Relaxed structures: C2/m ZnV2O6(001) on Fm-3m CaF2(111)

4 cells of ZnV2O6(001) on 5 of CaF2(111), with [130] along [1-21]; the film is strained by +4.0% and −4.8% in the plane and +1.3% along its normal. The learned potential PET-MAD placed the film on the substrate, for up to three pairs of terminations. DFT then relaxed up to 6 Å on each side of the interface, with the rest of the substrate held and the rest of the film rigid, and the same atoms of each slab alone.

The interface (30 Ca, 60 F, 96 O, 32 V and 16 Zn atoms), relaxed in r2SCAN+rVV10:
234
Lattice="0 6.6465 0 -9.5934 -3.3233 0 0 0 56" pbc="T T F"
F -9.589 -3.321 6.639
F -7.67 0.002 6.639
F -3.833 0.002 6.639
F -5.752 3.325 6.639
F -1.914 3.325 6.639
Ca -7.673 -2.217 7.448
Ca -9.591 1.106 7.448
Ca -5.754 1.106 7.448
Ca -1.917 1.106 7.448
Ca -3.835 4.429 7.448
F -9.589 -1.108 8.238
F -5.752 -1.108 8.238
F -7.67 2.216 8.238
F -3.833 2.216 8.238
F -1.914 5.539 8.238
F -7.674 -2.216 9.781
F -5.756 1.107 9.781
F -1.918 1.107 9.781
F -3.837 4.43 9.781
F 0 4.43 9.781
Ca -5.76 -1.108 10.565
Ca -7.678 2.215 10.565
Ca -3.841 2.215 10.565
Ca -0.004 2.215 10.565
Ca -1.922 5.538 10.565
F -7.675 -0.002 11.353
F -3.837 -0.002 11.353
F -5.756 3.322 11.353
F -1.919 3.322 11.353
F 0 6.645 11.353
F -5.756 -1.108 12.924
F -7.675 2.215 12.924
F -3.837 2.216 12.924
F 0 2.215 12.924
F -1.919 5.539 12.924
Ca -7.675 0 13.708
Ca -3.837 0 13.708
Ca 0 0 13.708
Ca -5.756 3.323 13.708
Ca -1.919 3.323 13.708
F -7.675 -2.216 14.491
F -5.756 1.108 14.491
F -1.919 1.108 14.491
F -3.837 4.431 14.491
F 0 4.431 14.491
F -7.675 0 16.057
F -3.837 0 16.057
F 0 0 16.057
F -5.756 3.323 16.057
F -1.919 3.323 16.057
Ca -7.675 -2.216 16.841
Ca -5.756 1.108 16.841
Ca -1.919 1.108 16.841
Ca -3.837 4.431 16.841
Ca 0 4.431 16.841
F -5.756 -1.108 17.624
F -7.675 2.215 17.624
F -3.837 2.216 17.624
F 0 2.215 17.624
F -1.919 5.539 17.624
F -7.679 -2.21 19.189
F -5.754 1.112 19.186
F -1.922 1.101 19.186
F -3.836 4.434 19.195
F 0 4.427 19.189
Ca -9.59 -1.115 19.957
Ca -5.749 -1.104 19.98
Ca -7.673 2.225 19.968
Ca -3.849 2.217 19.982
Ca -1.926 5.535 19.967
F -7.654 0.019 20.747
F -3.842 0.013 20.773
F -5.775 3.34 20.751
F -1.91 3.297 20.751
F -0.013 6.629 20.757
F -9.54 -1.118 22.278
F -5.716 -1.125 22.343
F -3.91 2.249 22.308
F -7.647 2.264 22.332
F -1.996 5.477 22.288
Ca -7.695 0.039 23.072
Ca -3.792 -0.012 23.12
Ca -0.028 0.019 23.093
Ca -5.784 3.325 23.133
Ca -1.853 3.305 23.061
F -1.979 1.131 23.644
F -0.011 4.453 23.752
F -7.66 -2.138 23.948
F -5.757 1.049 23.894
F -3.909 4.307 23.999
O -0.058 0.756 25.449
O -7.382 0.023 25.477
O -2.349 5.285 25.454
O -5.034 2.709 25.559
V -5.912 1.166 26.016
V -3.563 3.801 25.978
V -8.236 -1.464 26.06
O -2.385 2.715 26.312
V -1.06 6.137 26.26
O -4.692 0.163 26.429
O -7.042 -2.419 26.627
O -9.56 1.694 26.746
O -9.029 -0.875 27.424
O -4.045 4.402 27.432
O -6.627 1.643 27.465
O -1.811 0.197 27.605
Zn -1.43 2.095 28.113
Zn -3.785 -0.384 28.192
Zn -8.534 1.085 28.218
Zn -6.46 3.587 28.35
O -6.076 -1.04 28.909
O -3.711 1.527 28.881
O -8.425 3.154 28.917
O -1.361 3.927 28.893
O -3.161 -1.082 29.949
O -0.732 1.414 29.925
O -7.946 0.549 29.952
O -5.567 3.063 29.967
V -9.102 -2.948 30.348
V -6.674 -0.484 30.345
V -4.295 2.034 30.347
V -1.917 4.519 30.338
O -7.72 -1.875 30.92
O -5.314 0.613 30.896
O -2.943 3.115 30.923
O -0.527 5.596 30.876
O -5.514 -1.542 31.719
O -3.116 0.95 31.719
O -7.913 2.612 31.719
O -0.718 3.442 31.719
V -4.13 -0.468 32.265
V -8.927 1.194 32.265
V -1.732 2.024 32.265
V -6.529 3.686 32.265
O -7.673 0.148 32.662
O -0.478 0.979 32.662
O -5.275 2.641 32.662
O -2.877 5.133 32.662
O -7.114 -2.389 33.725
O -4.715 0.104 33.725
O -9.512 1.765 33.725
O -2.317 2.596 33.725
Zn -9.253 -2.91 34.373
Zn -6.855 -0.418 34.373
Zn -4.456 2.075 34.373
Zn -2.058 4.567 34.373
O -9.007 -0.944 35.023
O -1.811 -0.113 35.023
O -6.608 1.549 35.023
O -4.21 4.041 35.023
O -6.046 -0.988 36.09
O -3.647 1.504 36.09
O -8.444 3.166 36.09
O -1.249 3.996 36.09
V -9.589 -0.375 36.484
V -2.394 0.456 36.484
V -7.191 2.117 36.484
V -4.793 4.61 36.484
O -3.405 -0.961 37.03
O -8.201 0.7 37.03
O -1.006 1.531 37.03
O -5.803 3.193 37.03
O -8.336 -1.477 37.789
O -5.938 1.015 37.789
O -3.539 3.508 37.789
O -1.141 6 37.789
V -9.35 -2.895 38.336
V -6.952 -0.403 38.336
V -4.554 2.09 38.336
V -2.155 4.582 38.336
O -5.698 -1.448 38.732
O -3.3 1.044 38.732
O -8.097 2.706 38.732
O -0.902 3.537 38.732
O -7.537 0.169 39.795
O -0.342 1 39.795
O -5.138 2.662 39.795
O -2.74 5.154 39.795
Zn -2.482 0.478 40.444
Zn -7.278 2.14 40.444
Zn -0.083 2.971 40.444
Zn -4.88 4.633 40.444
O -4.633 -0.048 41.093
O -9.43 1.614 41.093
O -2.235 2.445 41.093
O -7.032 4.107 41.093
O -8.867 -0.923 42.16
O -1.672 -0.092 42.16
O -6.469 1.569 42.16
O -4.071 4.062 42.16
V -7.614 -1.971 42.554
V -5.216 0.521 42.554
V -2.818 3.013 42.554
V -0.419 5.506 42.554
O -6.227 -0.896 43.1
O -3.828 1.596 43.1
O -8.625 3.258 43.1
O -1.43 4.089 43.1
O -3.963 -0.581 43.86
O -8.759 1.081 43.86
O -1.564 1.911 43.86
O -6.361 3.573 43.86
V -2.599 0.509 44.426
V -7.396 2.17 44.426
V -0.201 3.001 44.426
V -4.997 4.663 44.426
O -8.535 -1.354 44.837
O -6.136 1.138 44.837
O -3.738 3.631 44.837
O -1.34 6.123 44.837
O -5.61 -1.43 45.863
O -3.211 1.062 45.863
O -8.008 2.724 45.863
O -0.813 3.554 45.863
Zn -7.793 -1.951 46.551
Zn -5.395 0.542 46.551
Zn -2.996 3.034 46.551
Zn -0.598 5.526 46.551
O -7.449 -0.018 47.281
O -0.254 0.813 47.281
O -5.051 2.475 47.281
O -2.653 4.967 47.281
O -4.504 -0.043 48.202
O -9.3 1.618 48.202
O -2.105 2.449 48.202
O -6.902 4.111 48.202
V -3.34 -1.084 48.683
V -8.137 0.578 48.683
V -0.942 1.408 48.683
V -5.739 3.07 48.683
O -9.17 -0.838 49.336
O -1.975 -0.007 49.336
O -6.771 1.654 49.336
O -4.373 4.147 49.336

The strained slab of C2/m ZnV2O6(001) alone (96 O, 32 V and 16 Zn atoms), relaxed in r2SCAN+rVV10:
144
Lattice="0 6.6465 0 -9.5934 -3.3233 0 0 0 38.4" pbc="T T F"
O -7.327 0.058 7.269
O -0.131 0.889 7.269
O -4.928 2.551 7.269
O -2.53 5.043 7.269
V -8.351 -1.364 7.913
V -5.953 1.129 7.913
V -3.555 3.622 7.913
V -1.156 6.114 7.913
O -7.184 -2.408 8.382
O -4.786 0.085 8.382
O -9.582 1.747 8.382
O -2.388 2.577 8.382
O -9.03 -0.773 9.319
O -1.835 0.058 9.319
O -6.632 1.72 9.32
O -4.233 4.213 9.32
Zn -3.899 -0.487 10.042
Zn -8.697 1.174 10.042
Zn -1.499 2.006 10.041
Zn -6.299 3.667 10.042
O -6.078 -1.018 10.721
O -3.68 1.475 10.721
O -8.476 3.136 10.721
O -1.28 3.967 10.721
O -7.962 0.565 11.751
O -0.766 1.395 11.751
O -5.563 3.057 11.751
O -3.165 5.549 11.751
V -9.1 -2.954 12.158
V -6.701 -0.461 12.158
V -4.303 2.031 12.157
V -1.904 4.523 12.157
O -7.733 -1.872 12.718
O -5.334 0.62 12.717
O -2.936 3.112 12.717
O -0.538 5.605 12.717
O -5.523 -1.542 13.529
O -3.124 0.95 13.529
O -7.921 2.612 13.529
O -0.726 3.443 13.529
V -4.138 -0.468 14.076
V -8.935 1.194 14.076
V -1.74 2.025 14.076
V -6.537 3.686 14.076
O -7.682 0.148 14.473
O -0.487 0.979 14.473
O -5.283 2.641 14.473
O -2.885 5.133 14.473
O -7.122 -2.388 15.536
O -4.723 0.104 15.536
O -9.52 1.766 15.536
O -2.325 2.596 15.536
Zn -9.261 -2.91 16.184
Zn -6.863 -0.417 16.184
Zn -4.465 2.075 16.184
Zn -2.066 4.567 16.184
O -9.015 -0.943 16.833
O -1.82 -0.113 16.833
O -6.617 1.549 16.833
O -4.218 4.041 16.833
O -6.054 -0.988 17.901
O -3.656 1.504 17.901
O -8.452 3.166 17.901
O -1.257 3.997 17.901
V -2.403 0.456 18.294
V -7.199 2.118 18.294
V -0.004 2.948 18.294
V -4.801 4.61 18.294
O -3.413 -0.961 18.84
O -8.21 0.701 18.84
O -1.015 1.531 18.84
O -5.811 3.193 18.84
O -8.344 -1.477 19.6
O -5.946 1.016 19.6
O -3.548 3.508 19.6
O -1.149 6 19.6
V -9.359 -2.895 20.146
V -6.96 -0.403 20.146
V -4.562 2.09 20.146
V -2.164 4.582 20.146
O -5.707 -1.448 20.543
O -3.308 1.044 20.543
O -8.105 2.706 20.543
O -0.91 3.537 20.543
O -7.545 0.169 21.606
O -0.35 1 21.606
O -5.147 2.662 21.606
O -2.748 5.154 21.606
Zn -2.49 0.479 22.254
Zn -7.286 2.14 22.254
Zn -0.091 2.971 22.254
Zn -4.888 4.633 22.254
O -4.642 -0.047 22.904
O -9.438 1.614 22.904
O -2.243 2.445 22.904
O -7.04 4.107 22.904
O -8.876 -0.923 23.971
O -1.681 -0.092 23.971
O -6.477 1.57 23.971
O -4.079 4.062 23.971
V -7.623 -1.971 24.365
V -5.224 0.521 24.365
V -2.826 3.014 24.365
V -0.428 5.506 24.365
O -6.235 -0.896 24.911
O -3.836 1.597 24.911
O -8.633 3.258 24.911
O -1.438 4.089 24.911
O -3.971 -0.581 25.67
O -8.768 1.081 25.67
O -1.573 1.912 25.67
O -6.369 3.573 25.67
V -2.607 0.509 26.237
V -7.404 2.17 26.237
V -0.209 3.001 26.237
V -5.006 4.663 26.237
O -8.543 -1.354 26.648
O -6.145 1.138 26.648
O -3.746 3.631 26.648
O -1.348 6.123 26.648
O -5.618 -1.43 27.673
O -3.22 1.062 27.673
O -8.016 2.724 27.673
O -0.821 3.555 27.673
Zn -7.801 -1.951 28.362
Zn -5.403 0.542 28.362
Zn -3.005 3.034 28.362
Zn -0.606 5.527 28.362
O -7.458 -0.017 29.091
O -0.263 0.814 29.091
O -5.059 2.475 29.091
O -2.661 4.967 29.091
O -4.512 -0.043 30.013
O -9.309 1.619 30.013
O -2.114 2.449 30.013
O -6.91 4.111 30.013
V -3.349 -1.084 30.493
V -8.145 0.578 30.493
V -0.95 1.409 30.493
V -5.747 3.07 30.493
O -9.178 -0.838 31.146
O -1.983 -0.007 31.146
O -6.78 1.655 31.146
O -4.381 4.147 31.146
